Relaxed structures: P63/mmc AuSn(0001) on Fm-3m NiSi2(111)

3 cells of AuSn(0001) on 4 of NiSi2(111), with [01-10] along [10-1]; the film is strained by +1.2% and +1.2% in the plane and −0.6% along its normal. The learned potential PET-MAD placed the film on the substrate, for up to three pairs of terminations. DFT then relaxed up to 6 Å on each side of the interface, with the rest of the substrate held and the rest of the film rigid, and the same atoms of each slab alone.

The interface (15 Au, 16 Ni, 32 Si and 15 Sn atoms), relaxed in r2SCAN+rVV10:
78
Lattice="7.6007 0 0 -3.8004 6.5824 0 0 0 38.4" pbc="T T F"
Si -0.003 2.198 6.896
Si 3.797 2.198 6.896
Si -1.903 5.489 6.896
Si 1.897 5.489 6.896
Ni 3.797 0.004 7.656
Ni 7.597 0.004 7.656
Ni 1.897 3.296 7.656
Ni 5.697 3.296 7.656
Si 1.897 1.102 8.377
Si 5.697 1.102 8.377
Si -0.003 4.393 8.377
Si 3.797 4.393 8.377
Si 3.798 0.001 9.944
Si 7.598 0.001 9.944
Si 1.898 3.292 9.944
Si 5.698 3.292 9.944
Ni 1.897 1.099 10.741
Ni 5.698 1.099 10.741
Ni -0.003 4.39 10.741
Ni 3.798 4.39 10.741
Si -0.002 2.196 11.49
Si 3.798 2.196 11.49
Si -1.902 5.487 11.49
Si 1.898 5.487 11.49
Si -0.001 4.387 13.044
Si 1.902 1.097 13.056
Si 5.697 1.098 13.055
Si 3.798 4.384 13.055
Ni -0.004 2.199 13.806
Ni 3.798 2.194 13.841
Ni -1.901 5.483 13.807
Ni 1.893 5.484 13.806
Si 7.596 0.001 14.578
Si -1.898 3.299 14.625
Si 1.887 3.293 14.622
Si -0.002 6.573 14.624
Si -0.023 2.199 16.16
Si 3.8 2.19 16.209
Si -1.882 5.494 16.161
Si 1.902 5.456 16.16
Ni 3.798 6.578 16.82
Ni -1.904 3.319 16.89
Ni 1.872 3.268 16.885
Ni 0.027 6.565 16.887
Si 1.87 1.086 17.664
Si 5.719 1.073 17.659
Si 3.805 4.414 17.668
Si -0.001 4.384 17.861
Au -1.421 2.765 19.411
Au 2.093 3.949 19.405
Au -0.679 6.425 19.408
Sn 3.8 6.572 19.796
Sn 3.79 2.191 20.836
Sn -0.011 4.39 21.182
Au 2.402 0.08 22.063
Au 6.296 2.071 22.078
Au 2.648 4.429 22.069
Sn 1.238 2.167 23.503
Sn -2.558 4.432 23.508
Sn 1.297 6.573 23.502
Au 6.321 2.19 24.858
Au 2.521 4.384 24.858
Au -1.28 6.578 24.858
Sn 3.788 2.19 26.246
Sn -0.013 4.384 26.246
Sn 3.788 6.578 26.246
Au 6.319 2.188 27.642
Au 2.519 4.382 27.642
Au -1.281 6.576 27.642
Sn 1.256 2.188 29.054
Sn 5.056 4.382 29.054
Sn 1.255 6.576 29.054
Au 6.323 2.188 30.494
Au 2.523 4.382 30.494
Au -1.278 6.577 30.494
Sn 3.789 2.187 31.616
Sn -0.012 4.381 31.616
Sn 3.789 6.575 31.616

The strained slab of P63/mmc AuSn(0001) alone (15 Au and 15 Sn atoms), relaxed in r2SCAN+rVV10:
30
Lattice="7.6007 0 0 -3.8004 6.5824 0 0 0 25.6" pbc="T T F"
Au -2.699 4.711 6.559
Au 2.548 0.466 6.972
Au 2.145 4.622 6.965
Sn 3.982 2.488 7.901
Sn -0.319 4.379 7.918
Sn -0.043 0.077 8.22
Au 6.301 2.234 9.411
Au 2.671 4.283 9.629
Au -1.28 6.384 9.633
Sn 1.248 2.154 10.816
Sn 1.297 6.575 10.806
Sn 5.081 4.32 10.996
Au 2.522 0.002 12.341
Au 6.322 2.196 12.341
Au 2.522 4.39 12.341
Sn 7.589 0.002 13.728
Sn 3.789 2.196 13.728
Sn -0.012 4.39 13.728
Au 2.52 0 15.124
Au 6.32 2.194 15.124
Au 2.52 4.388 15.124
Sn 5.057 0 16.536
Sn 1.257 2.194 16.536
Sn 5.057 4.388 16.536
Au 2.524 0 17.977
Au 6.324 2.195 17.977
Au 2.524 4.389 17.977
Sn 3.79 2.193 19.099
Sn -0.01 4.387 19.099
Sn 3.79 6.581 19.099

The interface (15 Au, 16 Ni, 32 Si and 15 Sn atoms), relaxed in r2SCAN+rVV10:
78
Lattice="7.6007 0 0 -3.8004 6.5824 0 0 0 38.4" pbc="T T F"
Si -0.003 2.198 6.529
Si 3.797 2.198 6.529
Si -1.903 5.489 6.529
Si 1.897 5.489 6.529
Ni 3.797 0.004 7.289
Ni 7.597 0.004 7.289
Ni 1.897 3.296 7.289
Ni 5.697 3.296 7.289
Si 1.897 1.102 8.009
Si 5.697 1.102 8.009
Si -0.003 4.393 8.009
Si 3.797 4.393 8.009
Si 3.798 0.001 9.577
Si 7.598 0.001 9.577
Si 1.898 3.292 9.577
Si 5.698 3.292 9.577
Ni 1.897 1.099 10.373
Ni 5.698 1.099 10.373
Ni -0.003 4.39 10.373
Ni 3.798 4.39 10.373
Si -0.002 2.196 11.123
Si 3.798 2.196 11.123
Si -1.902 5.487 11.123
Si 1.898 5.487 11.123
Si 1.905 1.108 12.695
Si 5.712 1.096 12.691
Si -0.004 4.387 12.693
Si 3.805 4.392 12.685
Ni 3.818 2.204 13.434
Ni -1.907 5.497 13.44
Ni 1.898 5.479 13.432
Ni 0.001 2.198 13.464
Si 3.801 0.008 14.184
Si -1.898 3.31 14.242
Si 1.914 3.292 14.232
Si 3.791 6.579 14.235
Si 3.849 2.215 15.821
Si -1.911 5.516 15.833
Si 1.906 5.454 15.815
Si 0.014 2.199 15.864
Ni 3.814 0.012 16.409
Ni -1.879 3.342 16.503
Ni 1.945 3.272 16.484
Ni 3.774 6.575 16.49
Si 1.933 1.095 17.247
Si 5.689 1.087 17.237
Si 0.026 4.421 17.244
Si 3.803 4.399 17.38
Sn 5.249 2.159 19.585
Sn 1.352 0.294 19.678
Sn 1.038 4.605 19.653
Au 3.787 4.47 19.857
Au 0.027 2.377 20.831
Au 3.821 0.218 20.898
Sn 2.605 2.542 22.067
Sn -1.295 4.627 22.212
Sn 6.352 0.254 22.285
Au 3.806 4.654 23.414
Au 3.768 0.32 23.629
Au 0.044 2.491 23.601
Sn 1.273 0.279 24.957
Sn 5.073 2.473 24.957
Sn 1.273 4.667 24.957
Au 3.806 0.279 26.345
Au 0.006 2.473 26.345
Au 3.806 4.667 26.345
Sn 6.345 0.28 27.782
Sn 2.545 2.474 27.782
Sn -1.255 4.668 27.782
Au 3.814 0.283 29.118
Au 0.013 2.478 29.118
Au 3.813 4.672 29.118
Sn 1.266 0.273 30.758
Sn 5.066 2.467 30.758
Sn 1.266 4.661 30.758
Au 3.796 0.269 31.894
Au -0.004 2.463 31.894
Au 3.796 4.657 31.894

The strained slab of P63/mmc AuSn(0001) alone (15 Au and 15 Sn atoms), relaxed in r2SCAN+rVV10:
30
Lattice="7.6007 0 0 -3.8004 6.5824 0 0 0 25.6" pbc="T T F"
Sn 1.303 0.3 6.65
Sn 5.103 2.494 6.65
Sn 1.303 4.688 6.65
Au 3.836 0.3 7.795
Au 0.036 2.494 7.795
Au 3.836 4.688 7.795
Sn 6.374 0.307 9.193
Sn 2.574 2.501 9.193
Sn -1.227 4.695 9.193
Au 3.837 0.303 10.635
Au 0.037 2.497 10.635
Au 3.837 4.691 10.635
Sn 1.299 0.294 12.017
Sn 5.099 2.489 12.017
Sn 1.299 4.683 12.017
Au 3.832 0.294 13.404
Au 0.032 2.489 13.404
Au 3.832 4.683 13.404
Sn 6.372 0.296 14.841
Sn 2.571 2.49 14.841
Sn -1.229 4.684 14.841
Au 3.84 0.299 16.178
Au 0.039 2.494 16.178
Au 3.84 4.688 16.178
Sn 1.292 0.289 17.817
Sn 5.093 2.483 17.817
Sn 1.292 4.677 17.817
Au 3.822 0.285 18.953
Au 0.022 2.479 18.953
Au 3.822 4.673 18.953
